Relaxed structures from a DFT study of Si substituting for Ni at the (111) twin boundary in MnP-type NiSi

They can include metastable forms and reference structures, such as a clean host or a free molecule. Learned potentials proposed many of the starting structures, and made any amorphous part.

A slab (Ni119Si121), relaxed in r2SCAN with the first 42 atoms held:
240
Lattice="10.3848 6.2326 0 -7.9396 6.2326 0 0 0 37.08" pbc="T T F"
Si -6.46 6.604 17.323
Si -0.352 6.603 17.323
Si 5.756 6.603 17.323
Ni -4.723 5.061 17.432
Ni 1.385 5.062 17.432
Ni 7.494 5.061 17.432
Si -2.501 4.282 17.643
Si 3.607 4.282 17.643
Si 1.776 10.515 17.643
Ni 2.162 2.571 17.686
Si -0.055 3.265 17.675
Ni 0.33 8.804 17.686
Ni 6.438 8.804 17.686
Si -1.886 9.498 17.675
Si 4.222 9.498 17.675
Si -4.05 7.264 17.844
Si 2.059 7.263 17.844
Si 8.167 7.263 17.844
Ni 0.085 1.333 18.978
Ni -0.811 5.036 18.977
Ni 5.298 5.035 18.977
Ni -1.746 7.565 18.978
Ni 4.362 7.565 18.978
Ni 3.466 11.268 18.977
Si -4.04 7.27 20.108
Si 2.068 7.269 20.108
Si 8.176 7.269 20.108
Ni 2.168 2.575 20.275
Si -0.048 3.268 20.272
Si -2.494 4.283 20.309
Si 3.614 4.283 20.309
Ni 0.337 8.808 20.275
Ni 6.445 8.808 20.275
Si -1.879 9.5 20.272
Si 4.229 9.5 20.272
Si 1.783 10.516 20.309
Ni -4.713 5.064 20.511
Ni 1.395 5.064 20.511
Ni 7.504 5.064 20.511
Si -6.449 6.605 20.629
Si -0.341 6.605 20.629
Si 5.767 6.605 20.629
Ni -0.963 1.006 6.477
Si 4.345 5.058 6.48
Ni 3.319 7.133 6.522
Ni -2.782 7.256 6.523
Ni -1.714 4.884 6.856
Ni 2.581 11.152 6.86
Si 6.601 5.231 7.236
Si -5.625 5.264 7.178
Si 0.461 5.263 7.163
Si 2.509 9.034 7.447
Si 0.719 1.933 7.503
Si -1.8 2.793 7.478
Si 4.342 2.856 7.482
Si -1.122 8.217 7.529
Si 4.977 8.193 7.506
Ni -3.951 3.655 7.606
Ni 2.15 3.661 7.624
Ni 0.334 9.898 7.61
Ni 1.03 7.389 7.845
Ni -5.066 7.398 7.854
Ni 7.121 7.366 7.865
Si -3.357 5.824 8.046
Si 2.698 5.84 8.143
Si 8.882 5.844 8.055
Ni -7.135 6.232 8.81
Ni -1.052 6.237 8.772
Ni 5.024 6.175 8.761
Ni -0.153 3.715 8.907
Ni 4.142 9.958 8.921
Ni 6.009 3.719 8.99
Si -4.014 4.031 9.788
Si 2.091 4.021 9.805
Si 0.303 10.273 9.806
Ni -2.266 2.53 9.909
Ni 3.862 2.547 9.911
Ni 2.03 8.761 9.924
Si 0.007 1.771 10.104
Si -5.463 7 10.106
Si 0.637 6.974 10.096
Si 6.724 6.978 10.094
Si -1.817 7.972 10.117
Si 4.285 7.989 10.097
Ni -3.232 6.221 10.314
Ni 8.986 6.229 10.315
Ni 2.884 6.222 10.368
Si -1.504 4.681 10.47
Si 4.6 4.673 10.496
Si 2.769 10.911 10.484
Ni -5.39 4.997 11.271
Ni 0.727 4.991 11.297
Ni 6.833 4.992 11.278
Ni 1.699 2.5 11.536
Ni -0.141 8.734 11.524
Ni 5.971 8.729 11.52
Si -2.159 2.812 12.201
Si 3.956 2.815 12.209
Si 2.118 9.047 12.209
Ni -0.439 1.294 12.434
Ni -2.27 7.521 12.445
Ni 3.838 7.527 12.441
Si -3.673 5.754 12.601
Si 2.434 5.762 12.63
Si 8.547 5.762 12.604
Si -6.133 6.745 12.666
Si -0.026 6.75 12.668
Si 6.087 6.745 12.663
Ni -1.425 4.981 12.783
Ni 4.683 4.987 12.792
Ni 2.855 11.216 12.793
Si 0.279 3.447 13.028
Si -1.548 9.684 13.026
Si 4.566 9.687 13.019
Ni -3.555 3.757 13.736
Ni 2.549 3.756 13.741
Ni 0.717 9.994 13.733
Ni -4.408 7.505 13.986
Ni 1.699 7.511 13.993
Ni 7.806 7.508 13.987
Si -0.322 1.555 14.728
Si -2.153 7.789 14.735
Si 3.954 7.793 14.732
Ni -6.541 6.263 14.979
Ni -0.436 6.264 14.98
Ni 5.67 6.266 14.977
Si -1.842 4.519 15.083
Si 4.264 4.52 15.086
Si 2.432 10.752 15.086
Si -4.307 5.502 15.171
Si 1.798 5.504 15.177
Si 7.907 5.507 15.171
Ni 0.405 3.719 15.311
Ni -1.425 9.955 15.31
Ni 4.68 9.956 15.303
Si 2.117 2.197 15.48
Si 0.285 8.435 15.48
Si 6.392 8.434 15.479
Ni -1.717 2.547 16.217
Ni -3.549 8.781 16.218
Ni 2.56 8.781 16.22
Ni -2.573 6.267 16.497
Ni 3.537 6.267 16.499
Ni 9.644 6.267 16.495
Ni -2.56 6.27 21.45
Ni 3.548 6.27 21.45
Ni 9.656 6.27 21.45
Ni -1.708 2.551 21.734
Ni -3.538 8.784 21.734
Ni 2.569 8.784 21.734
Si 2.127 2.2 22.477
Si 0.296 8.433 22.477
Si 6.404 8.433 22.477
Ni 0.418 3.721 22.634
Ni -1.414 9.954 22.634
Ni 4.695 9.954 22.634
Si -4.299 5.506 22.773
Si 1.808 5.506 22.773
Si 7.917 5.506 22.773
Si -1.832 4.523 22.87
Si 4.276 4.523 22.87
Si 2.445 10.756 22.87
Ni -6.535 6.267 22.979
Ni -0.427 6.267 22.978
Ni 5.681 6.267 22.979
Si -0.311 1.56 23.217
Si -2.143 7.793 23.217
Si 3.965 7.793 23.217
Ni -4.397 7.506 23.961
Ni 1.711 7.506 23.961
Ni 7.819 7.506 23.961
Ni -3.551 3.762 24.211
Ni 2.557 3.762 24.211
Ni 0.726 9.995 24.21
Si 0.297 3.451 24.923
Si -1.535 9.684 24.923
Si 4.573 9.684 24.923
Ni -1.417 4.989 25.171
Ni 4.691 4.989 25.171
Ni 2.86 11.222 25.171
Si -3.661 5.759 25.341
Si 2.447 5.759 25.341
Si 8.555 5.759 25.341
Si -6.113 6.743 25.293
Si -0.005 6.743 25.293
Si 6.103 6.743 25.293
Ni -0.423 1.291 25.507
Ni -2.254 7.524 25.507
Ni 3.854 7.524 25.507
Si -2.145 2.816 25.723
Si 3.963 2.816 25.723
Si 2.131 9.049 25.722
Ni 1.707 2.498 26.434
Ni -0.124 8.731 26.434
Ni 5.984 8.731 26.434
Ni -5.368 4.978 26.662
Ni 0.741 4.979 26.662
Ni 6.849 4.979 26.662
Si -1.504 4.682 27.48
Si 4.604 4.682 27.48
Si 2.772 10.914 27.48
Ni -3.215 6.214 27.618
Ni 2.893 6.214 27.619
Ni 9.002 6.213 27.618
Si 0.031 1.73 27.831
Si -1.8 7.963 27.831
Si 4.308 7.963 27.831
Si -5.476 6.953 27.867
Si 0.632 6.953 27.867
Si 6.74 6.953 27.867
Ni -2.244 2.501 27.986
Ni 3.864 2.501 27.985
Ni 2.033 8.733 27.985
Si -3.956 4.055 28.172
Si 2.152 4.055 28.172
Si 0.321 10.288 28.172
Ni -0.109 3.717 28.952
Ni 5.999 3.717 28.952
Ni 4.168 9.949 28.952
Ni -7.188 6.204 29.25
Ni -1.08 6.204 29.25
Ni 5.028 6.204 29.25
Si -3.226 5.889 30.005
Si 2.882 5.889 30.005
Si 8.99 5.889 30.005
Ni -5.087 7.36 30.094
Ni 1.021 7.359 30.094
Ni 7.13 7.36 30.094
Si -1.767 2.761 30.347
Si 4.341 2.761 30.346
Ni -3.909 3.618 30.337
Ni 2.199 3.618 30.337
Si 2.51 8.993 30.346
Ni 0.367 9.85 30.337
Si 0.616 1.975 30.392
Si -1.215 8.208 30.392
Si 4.893 8.208 30.392
Si -5.509 5.212 30.598
Si 0.599 5.212 30.598
Si 6.707 5.212 30.598

A slab (Ni119Si121), relaxed in r2SCAN with the first 42 atoms held:
240
Lattice="10.3848 6.2326 0 -7.9396 6.2326 0 0 0 37.08" pbc="T T F"
Si -6.46 6.604 17.323
Si -0.352 6.603 17.323
Si 5.756 6.603 17.323
Ni -4.723 5.061 17.432
Ni 1.385 5.062 17.432
Ni 7.494 5.061 17.432
Si -2.501 4.282 17.643
Si 3.607 4.282 17.643
Si 1.776 10.515 17.643
Ni 2.162 2.571 17.686
Si -0.055 3.265 17.675
Ni 0.33 8.804 17.686
Ni 6.438 8.804 17.686
Si -1.886 9.498 17.675
Si 4.222 9.498 17.675
Si -4.05 7.264 17.844
Si 2.059 7.263 17.844
Si 8.167 7.263 17.844
Ni 0.085 1.333 18.978
Ni -0.811 5.036 18.977
Ni 5.298 5.035 18.977
Ni -1.746 7.565 18.978
Ni 4.362 7.565 18.978
Ni 3.466 11.268 18.977
Si -4.04 7.27 20.108
Si 2.068 7.269 20.108
Si 8.176 7.269 20.108
Ni 2.168 2.575 20.275
Si -0.048 3.268 20.272
Si -2.494 4.283 20.309
Si 3.614 4.283 20.309
Ni 0.337 8.808 20.275
Ni 6.445 8.808 20.275
Si -1.879 9.5 20.272
Si 4.229 9.5 20.272
Si 1.783 10.516 20.309
Ni -4.713 5.064 20.511
Ni 1.395 5.064 20.511
Ni 7.504 5.064 20.511
Si -6.449 6.605 20.629
Si -0.341 6.605 20.629
Si 5.767 6.605 20.629
Si -1.843 9.617 5.96
Ni -0.97 0.997 6.472
Ni 3.398 7.22 6.568
Ni 4.466 4.78 6.836
Ni 2.618 11.146 6.844
Ni -1.656 4.88 6.854
Si -5.587 5.243 7.204
Si 0.519 5.223 7.197
Si 6.593 5.348 7.269
Si 0.715 1.898 7.51
Si 4.302 2.705 7.546
Si -1.757 2.807 7.459
Si 2.495 9.042 7.464
Ni 0.287 9.877 7.538
Ni 2.16 3.594 7.636
Ni -3.895 3.699 7.603
Si -1.085 8.093 7.607
Si 5.028 8.246 7.555
Si -3.285 5.946 7.947
Ni -5.067 7.345 7.913
Ni 1.082 7.338 7.902
Ni 7.166 7.399 7.874
Si 2.789 5.745 8.032
Si 8.902 5.804 8.032
Ni -7.133 6.214 8.824
Ni -1.045 6.211 8.783
Ni 5.043 6.241 8.777
Ni -0.122 3.703 8.93
Ni 5.966 3.694 8.913
Ni 4.148 9.975 8.938
Si 2.1 4.022 9.812
Si -4.001 4.069 9.778
Si 0.265 10.244 9.761
Ni -2.255 2.548 9.893
Ni 2.028 8.757 9.939
Ni 3.854 2.524 9.962
Si 0.001 1.752 10.118
Si 0.633 6.967 10.134
Si 6.726 7.009 10.11
Si -1.816 7.989 10.125
Si 4.281 8.008 10.111
Si -5.479 6.982 10.153
Ni -3.23 6.225 10.305
Ni 2.873 6.226 10.299
Ni 8.967 6.221 10.29
Si -1.505 4.679 10.476
Si 4.592 4.679 10.465
Si 2.751 10.904 10.49
Ni -5.388 4.988 11.287
Ni 0.73 4.978 11.309
Ni 6.829 4.994 11.255
Ni 1.692 2.497 11.544
Ni -0.126 8.731 11.533
Ni 5.975 8.747 11.524
Si -2.156 2.811 12.195
Si 3.953 2.823 12.228
Si 2.122 9.051 12.219
Ni -0.445 1.286 12.44
Ni -2.273 7.532 12.439
Ni 3.835 7.531 12.434
Si -3.671 5.76 12.599
Si 2.444 5.766 12.606
Si 8.543 5.751 12.586
Si -6.138 6.741 12.681
Si -0.025 6.743 12.675
Si 6.08 6.753 12.654
Ni -1.429 4.983 12.783
Ni 4.688 4.99 12.78
Ni 2.848 11.213 12.799
Si 0.272 3.444 13.036
Si -1.542 9.695 13.017
Si 4.562 9.686 13.029
Ni -3.555 3.758 13.733
Ni 2.543 3.764 13.738
Ni 0.717 9.993 13.739
Ni -4.409 7.507 13.992
Ni 1.699 7.508 13.994
Ni 7.803 7.502 13.978
Si -0.325 1.554 14.732
Si -2.153 7.794 14.73
Si 3.955 7.79 14.73
Ni -6.543 6.263 14.982
Ni -0.438 6.266 14.981
Ni 5.675 6.265 14.974
Si -1.843 4.519 15.082
Si 4.264 4.522 15.082
Si 2.433 10.75 15.09
Si -4.307 5.501 15.17
Si 1.797 5.506 15.176
Si 7.909 5.506 15.169
Ni 0.405 3.719 15.315
Ni -1.426 9.958 15.305
Ni 4.684 9.953 15.311
Si 2.117 2.2 15.48
Si 0.284 8.436 15.481
Si 6.396 8.431 15.477
Ni -1.719 2.548 16.217
Ni -3.549 8.782 16.218
Ni 2.561 8.779 16.221
Ni -2.574 6.267 16.493
Ni 3.537 6.268 16.497
Ni 9.644 6.267 16.497
Ni -2.56 6.27 21.451
Ni 3.548 6.27 21.451
Ni 9.656 6.27 21.45
Ni -1.707 2.551 21.733
Ni -3.538 8.784 21.734
Ni 2.569 8.784 21.734
Si 2.128 2.2 22.477
Si 0.296 8.433 22.477
Si 6.404 8.433 22.477
Ni 0.418 3.721 22.634
Ni -1.414 9.954 22.634
Ni 4.694 9.954 22.634
Si -4.3 5.506 22.773
Si 1.809 5.506 22.773
Si 7.917 5.506 22.773
Si -1.832 4.523 22.87
Si 4.276 4.523 22.87
Si 2.445 10.756 22.87
Ni -6.535 6.267 22.979
Ni -0.427 6.266 22.979
Ni 5.681 6.267 22.979
Si -0.312 1.56 23.217
Si -2.143 7.793 23.217
Si 3.965 7.792 23.217
Ni -4.397 7.505 23.961
Ni 1.711 7.505 23.961
Ni 7.819 7.505 23.961
Ni -3.551 3.761 24.211
Ni 2.558 3.761 24.211
Ni 0.726 9.994 24.211
Si 0.297 3.451 24.923
Si -1.535 9.683 24.923
Si 4.573 9.683 24.923
Ni -1.417 4.988 25.171
Ni 4.691 4.988 25.171
Ni 2.86 11.221 25.172
Si -3.661 5.759 25.341
Si 2.447 5.759 25.341
Si 8.555 5.759 25.341
Si -6.113 6.742 25.293
Si -0.005 6.742 25.293
Si 6.103 6.742 25.293
Ni -0.423 1.29 25.507
Ni -2.254 7.523 25.507
Ni 3.854 7.523 25.507
Si -2.146 2.816 25.723
Si 3.962 2.816 25.723
Si 2.131 9.048 25.723
Ni 1.707 2.498 26.434
Ni -0.124 8.731 26.434
Ni 5.984 8.731 26.434
Ni -5.368 4.978 26.662
Ni 0.74 4.978 26.662
Ni 6.849 4.978 26.663
Si -1.505 4.681 27.48
Si 4.604 4.681 27.48
Si 2.772 10.913 27.48
Ni -3.215 6.213 27.619
Ni 2.893 6.213 27.619
Ni 9.002 6.213 27.618
Si 0.031 1.73 27.831
Si -1.8 7.962 27.831
Si 4.308 7.962 27.831
Si -5.476 6.952 27.867
Si 0.632 6.952 27.867
Si 6.74 6.952 27.868
Ni -2.244 2.5 27.986
Ni 3.864 2.5 27.986
Ni 2.033 8.732 27.986
Si -3.956 4.055 28.172
Si 2.152 4.055 28.173
Si 0.321 10.287 28.173
Ni -0.109 3.716 28.952
Ni 6 3.716 28.952
Ni 4.168 9.948 28.952
Ni -7.188 6.203 29.25
Ni -1.08 6.203 29.25
Ni 5.028 6.203 29.25
Si -3.225 5.888 30.006
Si 2.883 5.888 30.006
Si 8.991 5.888 30.005
Ni -5.086 7.359 30.094
Ni 1.022 7.359 30.094
Ni 7.13 7.358 30.094
Si -1.767 2.759 30.347
Si 4.341 2.76 30.347
Ni -3.909 3.616 30.338
Ni 2.199 3.616 30.338
Si 2.51 8.992 30.347
Ni 0.368 9.849 30.338
Si 0.616 1.974 30.392
Si -1.215 8.207 30.392
Si 4.893 8.207 30.392
Si -5.509 5.211 30.597
Si 0.599 5.211 30.597
Si 6.707 5.211 30.598

A slab (Ni119Si121), relaxed in r2SCAN with the first 42 atoms held:
240
Lattice="10.3848 6.2326 0 -7.9396 6.2326 0 0 0 37.08" pbc="T T F"
Si -6.46 6.604 17.323
Si -0.352 6.603 17.323
Si 5.756 6.603 17.323
Ni -4.723 5.061 17.432
Ni 1.385 5.062 17.432
Ni 7.494 5.061 17.432
Si -2.501 4.282 17.643
Si 3.607 4.282 17.643
Si 1.776 10.515 17.643
Ni 2.162 2.571 17.686
Si -0.055 3.265 17.675
Ni 0.33 8.804 17.686
Ni 6.438 8.804 17.686
Si -1.886 9.498 17.675
Si 4.222 9.498 17.675
Si -4.05 7.264 17.844
Si 2.059 7.263 17.844
Si 8.167 7.263 17.844
Ni 0.085 1.333 18.978
Ni -0.811 5.036 18.977
Ni 5.298 5.035 18.977
Ni -1.746 7.565 18.978
Ni 4.362 7.565 18.978
Ni 3.466 11.268 18.977
Si -4.04 7.27 20.108
Si 2.068 7.269 20.108
Si 8.176 7.269 20.108
Ni 2.168 2.575 20.275
Si -0.048 3.268 20.272
Si -2.494 4.283 20.309
Si 3.614 4.283 20.309
Ni 0.337 8.808 20.275
Ni 6.445 8.808 20.275
Si -1.879 9.5 20.272
Si 4.229 9.5 20.272
Si 1.783 10.516 20.309
Ni -4.713 5.064 20.511
Ni 1.395 5.064 20.511
Ni 7.504 5.064 20.511
Si -6.449 6.605 20.629
Si -0.341 6.605 20.629
Si 5.767 6.605 20.629
Si -2.809 7.145 6.195
Ni -0.965 1.016 6.497
Ni 3.309 7.247 6.497
Ni 4.396 4.941 6.832
Ni -1.793 5.003 6.782
Ni 2.559 11.131 6.843
Si -5.64 5.203 7.163
Si 0.421 5.251 7.177
Si 6.578 5.252 7.176
Si -1.793 2.861 7.413
Si 0.726 1.938 7.506
Si 4.332 2.865 7.505
Si 4.989 8.163 7.535
Si 2.473 9.042 7.483
Ni -3.962 3.646 7.624
Ni 2.147 3.652 7.598
Si -1.135 8.187 7.59
Ni 0.317 9.893 7.613
Ni -4.994 7.362 7.774
Ni 1.012 7.37 7.863
Ni 7.148 7.387 7.853
Si 2.725 5.821 8.037
Si 8.859 5.828 8.047
Si -3.36 5.799 8.115
Ni -7.119 6.221 8.762
Ni -1.045 6.208 8.829
Ni 5.065 6.222 8.808
Ni -0.136 3.717 8.919
Ni 5.975 3.725 8.941
Ni 4.131 9.944 8.929
Si -4.025 4.014 9.81
Si 2.095 4.034 9.785
Si 0.272 10.276 9.794
Ni -2.251 2.538 9.902
Ni 3.846 2.535 9.913
Ni 2.018 8.774 9.918
Si 0.01 1.749 10.088
Si -5.461 6.982 10.075
Si 0.635 6.996 10.112
Si 6.741 6.996 10.1
Si -1.835 7.989 10.13
Si 4.277 7.989 10.115
Ni 2.868 6.22 10.309
Ni 8.977 6.231 10.311
Ni -3.234 6.217 10.354
Si -1.515 4.661 10.49
Si 4.588 4.679 10.487
Si 2.765 10.924 10.47
Ni -5.391 4.999 11.29
Ni 0.717 4.998 11.276
Ni 6.821 4.996 11.274
Ni 1.688 2.5 11.509
Ni -0.135 8.739 11.531
Ni 5.969 8.73 11.54
Si -2.159 2.813 12.202
Si 3.946 2.811 12.206
Si 2.123 9.049 12.208
Ni -0.441 1.291 12.431
Ni 3.833 7.522 12.439
Ni -2.272 7.525 12.451
Si -3.677 5.761 12.621
Si 2.433 5.759 12.602
Si 8.542 5.758 12.597
Si -0.026 6.748 12.669
Si 6.08 6.742 12.667
Si -6.135 6.756 12.664
Ni -1.425 4.982 12.793
Ni 4.682 4.981 12.792
Ni 2.853 11.22 12.784
Si 0.283 3.449 13.015
Si -1.549 9.686 13.025
Si 4.556 9.684 13.028
Ni -3.56 3.756 13.737
Ni 2.545 3.758 13.732
Ni 0.72 9.994 13.733
Ni -4.411 7.51 13.994
Ni 1.697 7.508 13.989
Ni 7.806 7.506 13.983
Si -0.324 1.556 14.726
Si -2.154 7.794 14.736
Si 3.954 7.787 14.731
Ni -6.545 6.266 14.978
Ni -0.438 6.265 14.98
Ni 5.673 6.262 14.98
Si -1.846 4.518 15.085
Si 4.261 4.518 15.084
Si 2.434 10.752 15.082
Si -4.312 5.504 15.174
Si 1.796 5.504 15.17
Si 7.908 5.505 15.169
Ni 0.402 3.722 15.302
Ni -1.428 9.957 15.309
Ni 4.682 9.952 15.31
Si 2.113 2.203 15.48
Si 0.284 8.436 15.479
Si 6.394 8.43 15.479
Ni -1.717 2.547 16.217
Ni -3.55 8.781 16.222
Ni 2.559 8.781 16.218
Ni -2.573 6.267 16.496
Ni 3.534 6.266 16.495
Ni 9.644 6.267 16.495
Ni -2.56 6.27 21.451
Ni 3.548 6.27 21.451
Ni 9.656 6.27 21.451
Ni -1.707 2.551 21.734
Ni -3.539 8.784 21.734
Ni 2.569 8.784 21.734
Si 2.127 2.2 22.477
Si 0.296 8.433 22.477
Si 6.404 8.433 22.477
Ni 0.418 3.722 22.634
Ni -1.414 9.954 22.634
Ni 4.694 9.954 22.634
Si -4.3 5.506 22.773
Si 1.808 5.506 22.773
Si 7.916 5.507 22.773
Si -1.832 4.523 22.871
Si 4.276 4.523 22.871
Si 2.444 10.756 22.871
Ni -6.535 6.267 22.979
Ni -0.427 6.267 22.979
Ni 5.681 6.267 22.979
Si -0.312 1.56 23.218
Si -2.143 7.793 23.218
Si 3.965 7.793 23.217
Ni -4.398 7.506 23.961
Ni 1.711 7.506 23.961
Ni 7.819 7.506 23.961
Ni -3.551 3.762 24.211
Ni 2.557 3.762 24.211
Ni 0.726 9.995 24.211
Si 0.296 3.452 24.924
Si -1.535 9.684 24.924
Si 4.573 9.684 24.924
Ni -1.417 4.989 25.172
Ni 4.691 4.99 25.172
Ni 2.859 11.222 25.172
Si -3.662 5.759 25.342
Si 2.446 5.76 25.342
Si 8.554 5.76 25.342
Si -6.114 6.744 25.294
Si -0.006 6.744 25.294
Si 6.103 6.744 25.294
Ni -0.423 1.291 25.508
Ni -2.255 7.524 25.508
Ni 3.853 7.524 25.508
Si -2.146 2.817 25.723
Si 3.962 2.817 25.723
Si 2.131 9.049 25.723
Ni 1.707 2.499 26.435
Ni -0.125 8.732 26.435
Ni 5.984 8.732 26.435
Ni -5.368 4.979 26.663
Ni 0.74 4.979 26.663
Ni 6.848 4.979 26.663
Si -1.505 4.682 27.481
Si 4.603 4.682 27.481
Si 2.772 10.915 27.481
Ni -3.215 6.214 27.619
Ni 2.893 6.214 27.619
Ni 9.001 6.214 27.619
Si 0.031 1.731 27.832
Si -1.801 7.963 27.832
Si 4.307 7.963 27.832
Si -5.477 6.953 27.869
Si 0.632 6.953 27.869
Si 6.74 6.953 27.869
Ni -2.244 2.501 27.986
Ni 3.864 2.501 27.986
Ni 2.033 8.734 27.986
Si -3.957 4.056 28.174
Si 2.152 4.056 28.174
Si 0.32 10.289 28.174
Ni -0.109 3.717 28.953
Ni 5.999 3.717 28.953
Ni 4.167 9.95 28.953
Ni -7.189 6.204 29.251
Ni -1.08 6.204 29.251
Ni 5.028 6.204 29.251
Si -3.226 5.89 30.007
Si 2.882 5.89 30.006
Si 8.99 5.89 30.006
Ni -5.087 7.36 30.096
Ni 1.021 7.36 30.096
Ni 7.129 7.36 30.096
Si -1.768 2.761 30.348
Si 4.34 2.761 30.347
Ni -3.91 3.618 30.339
Ni 2.198 3.618 30.339
Si 2.509 8.994 30.347
Ni 0.367 9.851 30.339
Si 0.616 1.976 30.393
Si -1.216 8.208 30.393
Si 4.892 8.208 30.393
Si -5.51 5.212 30.599
Si 0.598 5.212 30.599
Si 6.706 5.212 30.599
